Relaxed surfaces of RuPt3 (P4/mmm)

Miller indices refer to the conventional cell with roughly a = 2.8 Å, c = 7.9 Å. A slab's termination, or an adsorbate's site, needn't be the most stable one. Unless it was free, the lattice is the bulk crystal's, which may come from another functional.

A (001) slab (6 Pt and 2 Ru atoms), relaxed in r2SCAN with the first 4 atoms held:
8
Lattice="2.7488 0 0 0 2.7488 0 0 0 28.0573" pbc="T T F"
Pt 1.374 1.374 6.004
Ru 0 0 7.814
Pt 1.374 1.374 9.687
Pt 0 0 11.748
Pt 1.374 1.374 13.814
Ru 0 0 15.694
Pt 1.374 1.374 17.542
Pt 0 0 19.528

A (001) slab with H added as an adsorbate (1 H, 30 Pt and 10 Ru atoms), relaxed in r2SCAN with the first 20 atoms held:
41
Lattice="2.7488 5.4976 0 -5.4976 2.7488 0 0 0 28.0573" pbc="T T F"
Pt -1.374 1.374 6.004
Pt -4.123 4.123 6.004
Pt -1.374 4.123 6.004
Pt 1.374 4.123 6.004
Pt -1.374 6.872 6.004
Ru 0 0 7.814
Ru -2.749 2.749 7.814
Ru 0 2.749 7.814
Ru -2.749 5.498 7.814
Ru 0 5.498 7.814
Pt -1.374 1.374 9.687
Pt -4.123 4.123 9.687
Pt -1.374 4.123 9.687
Pt 1.374 4.123 9.687
Pt -1.374 6.872 9.687
Pt 0 0 11.748
Pt -2.749 2.749 11.748
Pt 0 2.749 11.748
Pt -2.749 5.498 11.748
Pt 0 5.498 11.748
Pt -1.375 1.372 13.814
Pt -4.125 4.126 13.81
Pt -1.373 4.12 13.81
Pt 1.375 4.126 13.814
Pt -1.374 6.872 13.81
Ru 0 2.749 15.692
Ru -2.746 2.757 15.688
Ru -2.752 5.489 15.688
Ru -0.006 5.511 15.686
Ru -2.743 8.233 15.686
Pt -1.376 1.38 17.538
Pt -4.123 4.12 17.547
Pt -1.374 4.126 17.547
Pt 1.376 4.118 17.538
Pt -1.374 6.872 17.547
Pt 0 2.749 19.529
Pt 0.012 5.499 19.528
Pt 2.737 5.496 19.528
Pt -2.753 2.713 19.59
Pt -2.744 5.533 19.59
H -2.749 4.123 20.591

A (001) slab with H added as an adsorbate (1 H, 30 Pt and 10 Ru atoms), relaxed in r2SCAN with the first 20 atoms held:
41
Lattice="2.7488 5.4976 0 -5.4976 2.7488 0 0 0 28.0573" pbc="T T F"
Pt 0 0 6.047
Pt -2.749 2.749 6.047
Pt 0 2.749 6.047
Pt -2.749 5.498 6.047
Pt 0 5.498 6.047
Pt -1.374 1.374 8.033
Pt -4.123 4.123 8.033
Pt -1.374 4.123 8.033
Pt 1.374 4.123 8.033
Pt -1.374 6.872 8.033
Ru 0 0 9.885
Ru -2.749 2.749 9.885
Ru 0 2.749 9.885
Ru -2.749 5.498 9.885
Ru 0 5.498 9.885
Pt -1.374 1.374 11.748
Pt -4.123 4.123 11.748
Pt -1.374 4.123 11.748
Pt 1.374 4.123 11.748
Pt -1.374 6.872 11.748
Pt -2.75 2.749 13.814
Pt 0.001 2.749 13.814
Pt -2.747 5.498 13.815
Pt 0 5.498 13.812
Pt 2.747 5.498 13.815
Pt -1.374 1.379 15.873
Pt -4.123 4.123 15.871
Pt -1.375 4.119 15.873
Pt 1.373 4.129 15.869
Pt -1.373 6.866 15.869
Ru 0.015 2.747 17.731
Ru -2.764 2.751 17.731
Ru -2.736 5.499 17.745
Ru 2.736 5.496 17.745
Ru 0 5.498 17.752
Pt -1.377 1.376 19.589
Pt -4.123 4.123 19.555
Pt -1.372 4.122 19.589
Pt 1.38 4.123 19.558
Pt -1.38 6.872 19.558
H -1.374 2.749 20.708

A (001) slab with H added as an adsorbate (1 H, 30 Pt and 10 Ru atoms), relaxed in r2SCAN with the first 20 atoms held:
41
Lattice="2.7488 5.4976 0 -5.4976 2.7488 0 0 0 28.0573" pbc="T T F"
Pt -1.374 1.374 6.004
Pt -4.123 4.123 6.004
Pt -1.374 4.123 6.004
Pt 1.374 4.123 6.004
Pt -1.374 6.872 6.004
Ru 0 0 7.814
Ru -2.749 2.749 7.814
Ru 0 2.749 7.814
Ru -2.749 5.498 7.814
Ru 0 5.498 7.814
Pt -1.374 1.374 9.687
Pt -4.123 4.123 9.687
Pt -1.374 4.123 9.687
Pt 1.374 4.123 9.687
Pt -1.374 6.872 9.687
Pt 0 0 11.748
Pt -2.749 2.749 11.748
Pt 0 2.749 11.748
Pt -2.749 5.498 11.748
Pt 0 5.498 11.748
Pt -1.375 1.375 13.811
Pt -4.122 4.124 13.811
Pt -1.374 4.123 13.809
Pt 1.374 4.123 13.811
Pt -1.374 6.871 13.811
Ru 0 0 15.702
Ru -0.014 2.733 15.684
Ru -2.765 2.763 15.684
Ru -2.734 5.514 15.684
Ru 0.016 5.483 15.684
Pt -1.377 1.366 17.547
Pt -4.131 4.125 17.547
Pt -1.374 4.123 17.535
Pt 1.382 4.121 17.547
Pt -1.372 6.88 17.547
Pt -2.747 2.75 19.529
Pt -0.001 2.75 19.529
Pt -2.748 5.496 19.529
Pt -0.002 5.496 19.529
Pt 0 0 19.641
H 0 0 21.186

A (001) slab with S added as an adsorbate (30 Pt, 10 Ru and 1 S atoms), relaxed in r2SCAN with the first 20 atoms held:
41
Lattice="2.7488 5.4976 0 -5.4976 2.7488 0 0 0 28.0573" pbc="T T F"
Pt -1.374 1.374 6.004
Pt -4.123 4.123 6.004
Pt -1.374 4.123 6.004
Pt 1.374 4.123 6.004
Pt -1.374 6.872 6.004
Ru 0 0 7.814
Ru -2.749 2.749 7.814
Ru 0 2.749 7.814
Ru -2.749 5.498 7.814
Ru 0 5.498 7.814
Pt -1.374 1.374 9.687
Pt -4.123 4.123 9.687
Pt -1.374 4.123 9.687
Pt 1.374 4.123 9.687
Pt -1.374 6.872 9.687
Pt 0 0 11.748
Pt -2.749 2.749 11.748
Pt 0 2.749 11.748
Pt -2.749 5.498 11.748
Pt 0 5.498 11.748
Pt -1.371 1.374 13.811
Pt -4.123 4.12 13.811
Pt -1.374 4.124 13.807
Pt 1.375 4.127 13.811
Pt -1.377 6.873 13.811
Ru 0 0.001 15.684
Ru -2.733 2.737 15.675
Ru 0.013 2.765 15.675
Ru -2.761 5.483 15.675
Ru -0.015 5.511 15.675
Pt -1.385 1.362 17.55
Pt -4.136 4.135 17.55
Pt -1.374 4.124 17.496
Pt 1.388 4.113 17.55
Pt -1.363 6.886 17.55
Pt 0 0.001 19.535
Pt -2.78 2.72 19.617
Pt 0.03 2.719 19.618
Pt -2.778 5.53 19.617
Pt 0.032 5.528 19.618
S -1.374 4.124 20.832

A (001) slab with S added as an adsorbate (30 Pt, 10 Ru and 1 S atoms), relaxed in r2SCAN with the first 20 atoms held:
41
Lattice="2.7488 5.4976 0 -5.4976 2.7488 0 0 0 28.0573" pbc="T T F"
Pt 0 0 6.047
Pt -2.749 2.749 6.047
Pt 0 2.749 6.047
Pt -2.749 5.498 6.047
Pt 0 5.498 6.047
Pt -1.374 1.374 8.033
Pt -4.123 4.123 8.033
Pt -1.374 4.123 8.033
Pt 1.374 4.123 8.033
Pt -1.374 6.872 8.033
Ru 0 0 9.885
Ru -2.749 2.749 9.885
Ru 0 2.749 9.885
Ru -2.749 5.498 9.885
Ru 0 5.498 9.885
Pt -1.374 1.374 11.748
Pt -4.123 4.123 11.748
Pt -1.374 4.123 11.748
Pt 1.374 4.123 11.748
Pt -1.374 6.872 11.748
Pt 0 0 13.82
Pt -2.747 2.751 13.814
Pt -0.002 2.75 13.814
Pt -2.747 5.496 13.814
Pt -0.001 5.496 13.814
Pt -1.381 1.367 15.867
Pt -4.131 4.13 15.867
Pt -1.374 4.123 15.883
Pt 1.382 4.117 15.867
Pt -1.368 6.88 15.867
Ru 0 0 17.691
Ru -2.721 2.728 17.741
Ru 0.021 2.776 17.741
Ru -2.77 5.47 17.741
Ru -0.027 5.519 17.741
Pt -1.377 1.38 19.604
Pt -4.117 4.126 19.604
Pt -1.374 4.123 19.56
Pt 1.368 4.121 19.604
Pt -1.372 6.866 19.604
S 0 0 21.048
